Relaxed structures from a DFT study of gaseous CH2C≡CH; name: propargyl radical

They can include metastable forms and fragments. An ion may have rearranged or come apart. Learned potentials proposed many of the starting structures.

The neutral form of the molecule with SMILES [CH2]C#C (3 C and 3 H atoms, doublet), relaxed in ωB97X-D3(BJ):
6
pbc="F F F"
C -1.033 -0.254 -0.22
C 0.272 0.067 0.058
C 1.43 0.352 0.305
H -1.662 0.43 -0.775
H -1.45 -1.197 0.112
H 2.443 0.602 0.52

The cation of the molecule with SMILES [CH2]C#C (3 C and 3 H atoms, charge +1, singlet), relaxed in ωB97X-D3(BJ):
6
pbc="F F F"
C -0.989 -0.263 -0.326
C 0.248 0.066 0.081
C 1.373 0.365 0.452
H -1.568 0.424 -0.944
H -1.429 -1.219 -0.042
H 2.365 0.628 0.779

The anion of the molecule with SMILES [CH2]C#C (3 C and 3 H atoms, charge -1, singlet), relaxed in ωB97X-D3(BJ):
6
pbc="F F F"
C -0.95 -0.249 -0.273
C 0.25 0.162 0.193
C 1.327 0.609 0.71
H -1.483 0.311 -1.038
H -1.433 -1.143 0.116
H 2.29 0.31 0.291

The neutral form of the molecule with SMILES [CH]C#C (3 C and 2 H atoms, triplet), relaxed in ωB97X-D3(BJ):
5
pbc="F F F"
C -1.262 -0.05 0.108
C 0 0.002 -0.002
C 1.26 0.06 -0.12
H -2.32 -0.109 0.212
H 2.322 0.098 -0.198

The cation of the molecule with SMILES [CH]C#C (3 C and 2 H atoms, charge +1, doublet), relaxed in ωB97X-D3(BJ):
5
pbc="F F F"
C -1.253 -0.058 0.098
C 0 0 -0.001
C 1.253 0.06 -0.099
H -2.328 -0.11 0.184
H 2.328 0.108 -0.182

The anion of the molecule with SMILES [CH]C#C (3 C and 2 H atoms, charge -1, doublet), relaxed in ωB97X-D3(BJ):
5
pbc="F F F"
C -1.201 -0.293 0.418
C 0 -0.049 -0.024
C 1.201 0.165 -0.479
H -2.117 0.098 -0.013
H 2.117 0.08 0.097
